Relaxed crystal structures

Bi3TaO7 (C2221), relaxed in r2SCAN+rVV10:
{"group": "C222_1", "cell": {"a": 7.831, "b": 10.884, "c": 7.591}, "sites": [["Bi", "4a", 0.0453, 0, 0], ["Bi", "8c", 0.2379, 0.2567, 0.7577], ["Ta", "4a", 0.5049, 0, 0], ["O", "4b", 0, 0.1357, 0.25], ["O", "4b", 0, 0.5535, 0.25], ["O", "4b", 0, 0.8638, 0.25], ["O", "8c", 0.1623, 0.37, 0.0522], ["O", "8c", 0.2031, 0.3851, 0.4619]]}

Lu3SbO7 (Cmcm), relaxed in r2SCAN+rVV10:
{"group": "Cmcm", "cell": {"a": 7.29, "b": 10.294, "c": 7.329}, "sites": [["Lu", "4a", 0, 0, 0], ["Lu", "8g", 0.2336, 0.266, 0.25], ["Sb", "4b", 0, 0.5, 0], ["O", "4c", 0, 0.1378, 0.25], ["O", "4c", 0, 0.4273, 0.25], ["O", "4c", 0, 0.8692, 0.25], ["O", "16h", 0.1993, 0.3745, 0.5315]]}

Bi3NbO7 (C2221), relaxed in r2SCAN+rVV10:
{"group": "C222_1", "cell": {"a": 7.837, "b": 10.869, "c": 7.594}, "sites": [["Bi", "4a", 0.0467, 0, 0], ["Bi", "8c", 0.2374, 0.2577, 0.7591], ["Nb", "4a", 0.5063, 0, 0], ["O", "4b", 0, 0.1356, 0.25], ["O", "4b", 0, 0.5552, 0.25], ["O", "4b", 0, 0.8628, 0.25], ["O", "8c", 0.1615, 0.3701, 0.0539], ["O", "8c", 0.2042, 0.3846, 0.4623]]}

NaPb3Cl7 (Cmcm), relaxed in r2SCAN+rVV10:
{"group": "Cmcm", "cell": {"a": 9.825, "b": 13.554, "c": 9.518}, "sites": [["Na", "4a", 0, 0, 0], ["Pb", "4b", 0, 0.5, 0], ["Pb", "8g", 0.2252, 0.2286, 0.25], ["Cl", "4c", 0, 0.0932, 0.25], ["Cl", "4c", 0, 0.3632, 0.25], ["Cl", "4c", 0, 0.6297, 0.25], ["Cl", "16h", 0.2324, 0.1229, 0.5312]]}

Y3TaO7 (C2221), relaxed in r2SCAN+rVV10:
{"group": "C222_1", "cell": {"a": 7.456, "b": 10.464, "c": 7.424}, "sites": [["Y", "4a", -0.0277, 0, 0], ["Y", "8c", 0.2327, 0.2676, 0.2571], ["Ta", "4a", 0.4984, 0, 0], ["O", "4b", 0, 0.1388, 0.25], ["O", "4b", 0, 0.4328, 0.25], ["O", "4b", 0, 0.8709, 0.25], ["O", "8c", 0.1838, 0.3723, 0.5411], ["O", "8c", 0.2043, 0.3769, 0.9746]]}
